Relaxed structures: amorphous Y0.8Hf0.2O0.97N0.42 on 4H-SiC

The learned potential PET-MAD made the insulator by melting and quenching. DFT then relaxed each cell, the stacks only partly.

A periodic stack with two interfaces, and hydrogen caps where the channel is cut (C120H24Hf8N20O46Si120Y32), relaxed in r2SCAN:
370
Lattice="9.2284 5.328 0 -9.2284 5.328 0 0 0 45.1958" pbc="T T T"
Si 1.665 2.708 0.037
Si 3.131 5.349 -0.004
Si -1.499 8.046 0.007
Si -3.02 5.41 0.084
Si 4.579 7.95 0.059
Si -4.56 8 0.419
C 0.012 1.858 0.471
C -7.653 4.449 0.501
C -4.558 4.425 0.642
C -1.52 4.457 0.647
C 1.602 4.456 0.626
C 4.655 4.454 0.646
C 7.749 4.483 0.609
C -0.003 7.073 0.561
C 3.052 7.098 0.646
C 6.131 7.073 0.634
C -6.095 7.065 0.658
C -3.018 7.166 0.73
Si -0.008 1.798 2.444
Si 1.544 9.762 2.441
Si -4.608 4.428 2.515
Si -1.531 4.437 2.502
Si 1.539 4.451 2.505
Si 7.711 4.452 2.494
Si 0.003 7.096 2.465
Si 3.06 7.104 2.508
Si 6.156 7.1 2.508
Si 4.622 4.451 2.564
Si -6.15 7.088 2.568
Si -3.057 7.111 2.595
C -1.538 0.888 3.142
C 1.538 0.888 3.142
C -6.152 3.552 3.142
C -3.076 3.552 3.142
C 0 3.552 3.142
C 3.076 3.552 3.142
C 6.152 3.552 3.142
C -4.614 6.216 3.142
C -1.538 6.216 3.142
C 1.538 6.216 3.142
C 4.614 6.216 3.142
C 0 8.88 3.142
Si -1.538 0.888 5.036
Si 1.538 0.888 5.036
Si -6.152 3.552 5.036
Si -3.076 3.552 5.036
Si 0 3.552 5.036
Si 3.076 3.552 5.036
Si 6.152 3.552 5.036
Si -4.614 6.216 5.036
Si -1.538 6.216 5.036
Si 1.538 6.216 5.036
Si 4.614 6.216 5.036
Si 0 8.88 5.036
C -3.076 1.776 5.666
C 0 1.776 5.666
C 3.076 1.776 5.666
C -7.69 4.44 5.666
C -4.614 4.44 5.666
C -1.538 4.44 5.666
C 1.538 4.44 5.666
C 4.614 4.44 5.666
C 7.69 4.44 5.666
C -3.076 7.104 5.666
C 0 7.104 5.666
C 3.076 7.104 5.666
Si -3.076 1.776 7.554
Si 0 1.776 7.554
Si 3.076 1.776 7.554
Si -7.69 4.44 7.554
Si -4.614 4.44 7.554
Si -1.538 4.44 7.554
Si 1.538 4.44 7.554
Si 4.614 4.44 7.554
Si 7.69 4.44 7.554
Si -3.076 7.104 7.554
Si 0 7.104 7.554
Si 3.076 7.104 7.554
C 0 0 8.178
C -4.614 2.664 8.178
C -1.538 2.664 8.178
C 1.538 2.664 8.178
C 4.614 2.664 8.178
C -6.152 5.328 8.178
C -3.076 5.328 8.178
C 0 5.328 8.178
C 3.076 5.328 8.178
C 6.152 5.328 8.178
C -1.538 7.992 8.178
C 1.538 7.992 8.178
Si 0 0 10.071
Si -4.614 2.664 10.071
Si -1.538 2.664 10.071
Si 1.538 2.664 10.071
Si 4.614 2.664 10.071
Si -6.152 5.328 10.071
Si -3.076 5.328 10.071
Si 0 5.328 10.071
Si 3.076 5.328 10.071
Si 6.152 5.328 10.071
Si -1.538 7.992 10.071
Si 1.538 7.992 10.071
C -3.076 1.776 10.702
C 0 1.776 10.702
C 3.076 1.776 10.702
C -7.69 4.44 10.702
C -4.614 4.44 10.702
C -1.538 4.44 10.702
C 1.538 4.44 10.702
C 4.614 4.44 10.702
C 7.69 4.44 10.702
C -3.076 7.104 10.702
C 0 7.104 10.702
C 3.076 7.104 10.702
H -3.076 1.776 11.772
H 0 1.776 11.772
H 3.076 1.776 11.772
H -7.69 4.44 11.772
H -4.614 4.44 11.772
H -1.538 4.44 11.772
H 1.538 4.44 11.772
H 4.614 4.44 11.772
H 7.69 4.44 11.772
H -3.076 7.104 11.772
H 0 7.104 11.772
H 3.076 7.104 11.772
H -3.076 1.776 15.632
H 0 1.776 15.632
H 3.076 1.776 15.632
H -7.69 4.44 15.632
H -4.614 4.44 15.632
H -1.538 4.44 15.632
H 1.538 4.44 15.632
H 4.614 4.44 15.632
H 7.69 4.44 15.632
H -3.076 7.104 15.632
H 0 7.104 15.632
H 3.076 7.104 15.632
C -3.076 1.776 16.702
C 0 1.776 16.702
C 3.076 1.776 16.702
C -7.69 4.44 16.702
C -4.614 4.44 16.702
C -1.538 4.44 16.702
C 1.538 4.44 16.702
C 4.614 4.44 16.702
C 7.69 4.44 16.702
C -3.076 7.104 16.702
C 0 7.104 16.702
C 3.076 7.104 16.702
Si 0 0 17.333
Si -4.614 2.664 17.333
Si -1.538 2.664 17.333
Si 1.538 2.664 17.333
Si 4.614 2.664 17.333
Si -6.152 5.328 17.333
Si -3.076 5.328 17.333
Si 0 5.328 17.333
Si 3.076 5.328 17.333
Si 6.152 5.328 17.333
Si -1.538 7.992 17.333
Si 1.538 7.992 17.333
C 0 0 19.227
C -4.614 2.664 19.227
C -1.538 2.664 19.227
C 1.538 2.664 19.227
C 4.614 2.664 19.227
C -6.152 5.328 19.227
C -3.076 5.328 19.227
C 0 5.328 19.227
C 3.076 5.328 19.227
C 6.152 5.328 19.227
C -1.538 7.992 19.227
C 1.538 7.992 19.227
Si -3.076 1.776 19.85
Si 0 1.776 19.85
Si 3.076 1.776 19.85
Si -7.69 4.44 19.85
Si -4.614 4.44 19.85
Si -1.538 4.44 19.85
Si 1.538 4.44 19.85
Si 4.614 4.44 19.85
Si 7.69 4.44 19.85
Si -3.076 7.104 19.85
Si 0 7.104 19.85
Si 3.076 7.104 19.85
C -3.076 1.776 21.738
C 0 1.776 21.738
C 3.076 1.776 21.738
C -7.69 4.44 21.738
C -4.614 4.44 21.738
C -1.538 4.44 21.738
C 1.538 4.44 21.738
C 4.614 4.44 21.738
C 7.69 4.44 21.738
C -3.076 7.104 21.738
C 0 7.104 21.738
C 3.076 7.104 21.738
Si -1.538 0.888 22.369
Si 1.538 0.888 22.369
Si -6.152 3.552 22.369
Si -3.076 3.552 22.369
Si 0 3.552 22.369
Si 3.076 3.552 22.369
Si 6.152 3.552 22.369
Si -4.614 6.216 22.369
Si -1.538 6.216 22.369
Si 1.538 6.216 22.369
Si 4.614 6.216 22.369
Si 0 8.88 22.369
C -1.538 0.888 24.262
C 1.538 0.888 24.262
C -6.152 3.552 24.262
C -3.076 3.552 24.262
C 0 3.552 24.262
C 3.076 3.552 24.262
C 6.152 3.552 24.262
C -4.614 6.216 24.262
C -1.538 6.216 24.262
C 1.538 6.216 24.262
C 4.614 6.216 24.262
C 0 8.88 24.262
Si -3.078 1.784 24.899
Si -0.018 1.777 24.898
Si -7.692 4.449 24.86
Si -4.612 4.441 24.915
Si -1.539 4.442 24.943
Si 1.521 4.425 24.913
Si 4.61 4.434 24.877
Si 7.676 4.436 24.883
Si -6.148 7.1 24.907
Si -3.074 7.108 24.911
Si -0.007 7.085 24.865
Si 3.08 7.093 24.853
C 4.586 4.439 26.732
C -0.058 1.757 26.771
C -4.643 4.427 26.82
C 1.481 4.392 26.802
C 7.646 4.415 26.751
C -6.161 7.083 26.796
C -3.072 7.115 26.799
C -0.007 7.058 26.788
C 3.058 7.068 26.778
C 6.118 7.11 26.776
C 1.512 9.774 26.799
C -1.569 4.455 26.851
Si 1.517 7.975 27.037
Si 1.492 2.594 27.393
Si 4.609 2.684 27.41
Si 3.027 5.245 27.368
Si 6.109 5.332 27.351
Si 9.139 5.317 27.373
Si -1.513 7.982 27.432
Si 4.589 7.975 27.431
Si -1.59 2.666 27.476
Si -6.158 5.325 27.465
Si -3.123 5.36 27.464
Si -0.018 5.29 27.6
O 1.422 2.409 29.015
O 4.649 2.787 29.013
O 2.978 5.169 28.98
O 9.061 5.246 28.992
O 6.08 5.372 28.979
O -1.228 7.996 29.037
O -1.68 2.719 29.092
O -6.25 5.266 29.115
O -3.269 5.46 29.097
O 4.423 7.869 29.063
N 0.002 5.328 29.328
Y 7.372 4.316 30.333
Y -1.861 4.375 30.394
Y -7.987 5.956 30.409
Y 4.443 5.952 30.39
Y 1.622 4.027 30.452
Y -5.43 3.828 30.729
Y -4.219 7.074 30.787
Y 0.294 7.071 30.847
O 1.461 9.078 31.208
O 2.237 5.884 31.42
O 2.78 2.031 31.544
O -1.927 7.402 31.533
O 5.494 4.371 31.596
N -3.927 5.079 31.889
N 8.366 5.667 31.874
N -0.175 3.846 32.039
N 4.593 7.45 32.075
Hf -0.677 2.037 32.9
O 0.317 6.903 33.229
Y 2.854 6.784 33.297
Y 6.181 5.498 33.386
Y 0.447 9.591 33.428
Hf -2.239 7.238 33.544
Y -4.054 3.701 33.624
Y 2.813 2.001 33.815
O 2.651 8.878 33.938
Y 0.182 4.83 33.99
N 0.72 1.293 34.052
O -2.287 2.276 34.107
N -1.68 8.993 34.2
O -4.145 7.536 34.263
O 4.388 5.895 34.526
O 2.308 3.993 34.8
O -1.788 5.781 34.903
O -6.162 6.226 35.722
O 0.459 9.781 35.717
Y 4.757 4.162 35.813
O -0.199 3.607 35.949
N -4.429 3.948 35.959
Y -6.627 4.118 36.044
Y 0.031 1.248 36.307
N 6.644 5.436 36.285
Hf -1.378 9.05 36.327
Y -4.081 6.129 36.351
Y -2.966 2.42 36.511
Hf 1.8 3.761 36.852
Y -0.935 5.438 37.045
O -3.073 8.056 37.004
O -0.453 7.51 37.43
N 3.644 4.275 37.718
O 1.091 5.316 37.798
N 1.48 2.066 37.905
O -1.496 1.871 38.16
N -2.632 4.827 38.249
O -0.72 9.994 38.222
O 2.236 8.581 38.294
O 4.978 7.223 38.358
Y 6.316 5.349 38.592
O -4.887 6.178 38.583
Y 2.852 6.205 38.852
Y -5.037 3.96 38.956
Hf 0.195 8.274 39.2
Y 3.279 2.595 39.351
Y 0.29 1.09 39.54
Hf -3.044 6.43 39.646
Y -2.27 3.124 39.858
O 1.187 6.887 40.265
O -1.55 7.71 40.276
O -0.334 2.88 40.614
O 0.292 9.738 40.638
O 3.503 5.29 40.708
O 6.731 5.944 40.702
O -4.534 3.023 40.925
O -4.361 7.615 40.925
N 2.168 1.368 41.042
N -2.784 5.073 41.021
Y 7.708 4.45 42.094
Y 4.928 6.322 42.084
Y 1.773 5.94 42.216
Y -7.503 4.401 42.302
Y -1.407 6.324 42.374
Hf -5.741 7.118 42.406
Y 0.013 2.588 42.659
Hf -3.7 4.123 42.692
N 0.023 0.181 43.311
N 1.473 7.805 43.337
N -2.092 2.92 43.383
N 0.113 4.989 43.372
N -5.764 5.339 43.386
O 6.168 5.222 43.537
O 2.068 2.72 43.607
O 3.363 5.34 43.573
N -3.033 5.747 43.641
O 4.455 7.916 43.622
O -1.618 8.144 43.566
Si 0.038 0.061 45.027
Si 1.524 7.942 45.033
Si -1.704 2.75 45.073
Si -6.041 5.286 45.109
Si 0.032 5.254 45.076
Si 6.207 5.319 45.177

A periodic stack with two interfaces, and hydrogen caps where the channel is cut (C120H24Hf8N20O46Si120Y32), relaxed in r2SCAN:
370
Lattice="9.2284 5.328 0 -9.2284 5.328 0 0 0 47.2292" pbc="T T T"
Si -0.01 10.587 0.062
Si 1.553 2.664 0.428
C -3.027 1.8 0.543
C -4.678 4.434 0.581
C -1.524 4.43 0.61
C 1.503 4.456 0.592
C 4.618 4.466 0.576
C -3.139 7.049 0.598
C -0.023 7.094 0.598
C 3.05 7.082 0.635
C -1.569 9.732 0.613
C 0.035 1.727 0.696
C 3.099 1.808 0.68
C 1.526 9.758 0.663
Si -3.07 1.785 2.475
Si -4.629 4.438 2.476
Si -1.541 4.445 2.497
Si 4.625 4.45 2.483
Si -3.089 7.092 2.481
Si -0.008 7.102 2.489
Si 3.076 7.103 2.5
Si -1.546 9.752 2.501
Si 1.539 9.755 2.517
Si 0.001 1.762 2.587
Si 1.53 4.455 2.551
Si -6.136 7.101 2.569
C -1.538 0.888 3.142
C 1.538 0.888 3.142
C -6.152 3.552 3.142
C -3.076 3.552 3.142
C 0 3.552 3.142
C 3.076 3.552 3.142
C 6.152 3.552 3.142
C -4.614 6.216 3.142
C -1.538 6.216 3.142
C 1.538 6.216 3.142
C 4.614 6.216 3.142
C 0 8.88 3.142
Si -1.538 0.888 5.036
Si 1.538 0.888 5.036
Si -6.152 3.552 5.036
Si -3.076 3.552 5.036
Si 0 3.552 5.036
Si 3.076 3.552 5.036
Si 6.152 3.552 5.036
Si -4.614 6.216 5.036
Si -1.538 6.216 5.036
Si 1.538 6.216 5.036
Si 4.614 6.216 5.036
Si 0 8.88 5.036
C -3.076 1.776 5.666
C 0 1.776 5.666
C 3.076 1.776 5.666
C -7.69 4.44 5.666
C -4.614 4.44 5.666
C -1.538 4.44 5.666
C 1.538 4.44 5.666
C 4.614 4.44 5.666
C 7.69 4.44 5.666
C -3.076 7.104 5.666
C 0 7.104 5.666
C 3.076 7.104 5.666
Si -3.076 1.776 7.554
Si 0 1.776 7.554
Si 3.076 1.776 7.554
Si -7.69 4.44 7.554
Si -4.614 4.44 7.554
Si -1.538 4.44 7.554
Si 1.538 4.44 7.554
Si 4.614 4.44 7.554
Si 7.69 4.44 7.554
Si -3.076 7.104 7.554
Si 0 7.104 7.554
Si 3.076 7.104 7.554
C 0 0 8.178
C -4.614 2.664 8.178
C -1.538 2.664 8.178
C 1.538 2.664 8.178
C 4.614 2.664 8.178
C -6.152 5.328 8.178
C -3.076 5.328 8.178
C 0 5.328 8.178
C 3.076 5.328 8.178
C 6.152 5.328 8.178
C -1.538 7.992 8.178
C 1.538 7.992 8.178
Si 0 0 10.071
Si -4.614 2.664 10.071
Si -1.538 2.664 10.071
Si 1.538 2.664 10.071
Si 4.614 2.664 10.071
Si -6.152 5.328 10.071
Si -3.076 5.328 10.071
Si 0 5.328 10.071
Si 3.076 5.328 10.071
Si 6.152 5.328 10.071
Si -1.538 7.992 10.071
Si 1.538 7.992 10.071
C -3.076 1.776 10.702
C 0 1.776 10.702
C 3.076 1.776 10.702
C -7.69 4.44 10.702
C -4.614 4.44 10.702
C -1.538 4.44 10.702
C 1.538 4.44 10.702
C 4.614 4.44 10.702
C 7.69 4.44 10.702
C -3.076 7.104 10.702
C 0 7.104 10.702
C 3.076 7.104 10.702
H -3.076 1.776 11.772
H 0 1.776 11.772
H 3.076 1.776 11.772
H -7.69 4.44 11.772
H -4.614 4.44 11.772
H -1.538 4.44 11.772
H 1.538 4.44 11.772
H 4.614 4.44 11.772
H 7.69 4.44 11.772
H -3.076 7.104 11.772
H 0 7.104 11.772
H 3.076 7.104 11.772
H -3.076 1.776 15.632
H 0 1.776 15.632
H 3.076 1.776 15.632
H -7.69 4.44 15.632
H -4.614 4.44 15.632
H -1.538 4.44 15.632
H 1.538 4.44 15.632
H 4.614 4.44 15.632
H 7.69 4.44 15.632
H -3.076 7.104 15.632
H 0 7.104 15.632
H 3.076 7.104 15.632
C -3.076 1.776 16.702
C 0 1.776 16.702
C 3.076 1.776 16.702
C -7.69 4.44 16.702
C -4.614 4.44 16.702
C -1.538 4.44 16.702
C 1.538 4.44 16.702
C 4.614 4.44 16.702
C 7.69 4.44 16.702
C -3.076 7.104 16.702
C 0 7.104 16.702
C 3.076 7.104 16.702
Si 0 0 17.333
Si -4.614 2.664 17.333
Si -1.538 2.664 17.333
Si 1.538 2.664 17.333
Si 4.614 2.664 17.333
Si -6.152 5.328 17.333
Si -3.076 5.328 17.333
Si 0 5.328 17.333
Si 3.076 5.328 17.333
Si 6.152 5.328 17.333
Si -1.538 7.992 17.333
Si 1.538 7.992 17.333
C 0 0 19.227
C -4.614 2.664 19.227
C -1.538 2.664 19.227
C 1.538 2.664 19.227
C 4.614 2.664 19.227
C -6.152 5.328 19.227
C -3.076 5.328 19.227
C 0 5.328 19.227
C 3.076 5.328 19.227
C 6.152 5.328 19.227
C -1.538 7.992 19.227
C 1.538 7.992 19.227
Si -3.076 1.776 19.85
Si 0 1.776 19.85
Si 3.076 1.776 19.85
Si -7.69 4.44 19.85
Si -4.614 4.44 19.85
Si -1.538 4.44 19.85
Si 1.538 4.44 19.85
Si 4.614 4.44 19.85
Si 7.69 4.44 19.85
Si -3.076 7.104 19.85
Si 0 7.104 19.85
Si 3.076 7.104 19.85
C -3.076 1.776 21.738
C 0 1.776 21.738
C 3.076 1.776 21.738
C -7.69 4.44 21.738
C -4.614 4.44 21.738
C -1.538 4.44 21.738
C 1.538 4.44 21.738
C 4.614 4.44 21.738
C 7.69 4.44 21.738
C -3.076 7.104 21.738
C 0 7.104 21.738
C 3.076 7.104 21.738
Si -1.538 0.888 22.369
Si 1.538 0.888 22.369
Si -6.152 3.552 22.369
Si -3.076 3.552 22.369
Si 0 3.552 22.369
Si 3.076 3.552 22.369
Si 6.152 3.552 22.369
Si -4.614 6.216 22.369
Si -1.538 6.216 22.369
Si 1.538 6.216 22.369
Si 4.614 6.216 22.369
Si 0 8.88 22.369
C -1.538 0.888 24.262
C 1.538 0.888 24.262
C -6.152 3.552 24.262
C -3.076 3.552 24.262
C 0 3.552 24.262
C 3.076 3.552 24.262
C 6.152 3.552 24.262
C -4.614 6.216 24.262
C -1.538 6.216 24.262
C 1.538 6.216 24.262
C 4.614 6.216 24.262
C 0 8.88 24.262
Si -4.62 4.44 24.827
Si -3.069 1.775 24.89
Si -0.009 1.751 24.926
Si 3.075 1.78 24.886
Si -7.692 4.441 24.93
Si -1.523 4.435 24.863
Si 1.534 4.441 24.896
Si 4.611 4.439 24.904
Si 7.689 4.445 24.945
Si -3.077 7.119 24.858
Si 0.017 7.113 24.924
Si 3.089 7.101 24.9
C -3.052 1.825 26.749
C -4.604 4.469 26.717
C -0.015 1.722 26.814
C -7.657 4.433 26.82
C -1.502 4.448 26.798
C 1.519 4.433 26.775
C 4.608 4.44 26.775
C 7.656 4.442 26.846
C -6.139 7.11 26.761
C -3.071 7.125 26.801
C 0.047 7.123 26.829
C 3.136 7.105 26.789
Si -3.049 5.338 27.014
Si 1.515 2.628 27.341
Si -1.522 2.642 27.449
Si -4.553 2.715 27.364
Si 4.591 2.684 27.43
Si -6.132 5.35 27.395
Si 3.063 5.312 27.375
Si -1.501 7.99 27.446
Si 0.032 5.359 27.481
Si 6.102 5.418 27.48
Si 1.635 7.993 27.483
Si -0.007 10.56 27.6
O 1.54 2.533 28.964
O -4.497 3.041 28.99
O 2.931 5.275 29.016
O -5.93 5.379 29.024
O 4.604 2.712 29.092
O -1.523 2.78 29.059
O -0.003 5.343 29.118
N 5.836 5.657 29.125
O -1.572 7.854 29.076
O 1.85 7.875 29.096
N 0.047 10.264 29.273
Y 6.253 3.863 30.171
Y 4.199 6.605 30.243
Y 2.87 3.581 30.326
Y -7.739 6.088 30.417
Y -0.639 3.917 30.529
Hf -4.54 4.542 30.467
Y 0.24 8.232 30.472
O -2.73 4.987 31.285
O 4.417 4.683 31.472
N 1.148 2.892 31.618
O -5.807 5.499 31.573
O -4.72 3.001 31.741
N -1.776 8.622 32.011
O 0.805 9.959 32.042
O 1.537 7.254 32.283
Y -2.515 6.693 32.856
Y -6.525 3.877 33.022
Hf -0.882 10.095 33.058
N -1.408 1.433 33.448
Y -2.753 3.448 33.489
Y 4.317 4.239 33.631
Y 0.865 2.522 33.713
N -1.077 5.164 33.929
N -4.09 7.59 34.131
Y 1.097 6.237 34.176
O -4.692 4.473 34.281
O 2.277 4.321 34.472
N -7.212 6.071 34.582
O -0.96 9.342 34.908
O 2.17 8.133 34.969
Hf -5.32 6.228 35.301
N 5.085 5.162 35.569
Y 7.106 6.328 35.63
N -2.696 3.087 35.712
Y -2.943 8.467 35.987
Y 1.045 9.922 36.042
Y -5.001 3.012 36.095
Y -1.367 4.854 36.153
O -2.826 6.312 36.527
O 0.791 5.569 36.59
Y 3.168 4.518 36.746
O 4.063 2.546 36.776
O -0.536 0.488 36.995
N -5.618 4.994 37.071
O 3.238 7.385 37.845
O 0.796 8.816 38.018
O -2.711 8.61 38.208
Y -3.918 6.648 38.387
Y 1.352 6.588 38.481
Y -1.027 9.893 38.698
Y -6.396 4.014 38.897
O 2.553 4.712 38.961
O -2.245 5.888 39.723
O -1.157 0.999 40.127
O -4.682 4.154 40.437
O -7.473 5.364 40.514
O 5.05 5.714 40.494
O -4.645 7.463 40.536
O 1.892 7.719 40.469
O -0.832 8.899 40.632
Y 3.58 4.169 40.767
Y -2.284 4.135 41.04
Hf 0.464 1.582 41.286
Y -2.425 7.573 41.256
O -0.269 3.419 41.435
Y 3.975 7.48 41.515
Hf 6.73 5.777 41.591
Hf 0.873 8.941 41.725
Y -5.599 5.763 41.764
N -3.12 2.224 42.368
O 2.169 1.992 42.495
O -2.639 5.757 42.569
N 6.204 4.083 42.701
O 3.133 5.527 42.662
N -0.189 0.334 42.754
N -6.466 3.76 42.772
O -0.121 7.629 42.986
Y 1.549 6.332 44.129
Y 4.573 4.498 44.269
Y -1.254 9.467 44.254
Y 1.047 1.417 44.461
Y -2.845 2.701 44.524
Hf -1.796 6.109 44.462
Hf -6.178 3.816 44.754
O 4.416 2.797 45.548
N -2.983 4.945 45.458
O -0.053 5.401 45.451
O 6.24 5.377 45.489
N -6.496 5.655 45.516
N -1.78 7.76 45.511
N 4.482 7.889 45.472
N 1.537 8.057 45.484
O -0.958 2.598 45.614
O 2.883 5.279 45.571
O 9.139 5.336 45.672
Si 4.603 2.683 47.148
Si -3.117 5.242 47.143
Si -1.404 2.67 47.218
Si -0.046 5.348 47.16
Si 3.06 5.338 47.203
Si 6.177 5.344 47.162
Si -6.232 5.401 47.194
Si -1.612 7.923 47.19
Si 1.514 7.994 47.186
Si 4.572 7.963 47.171
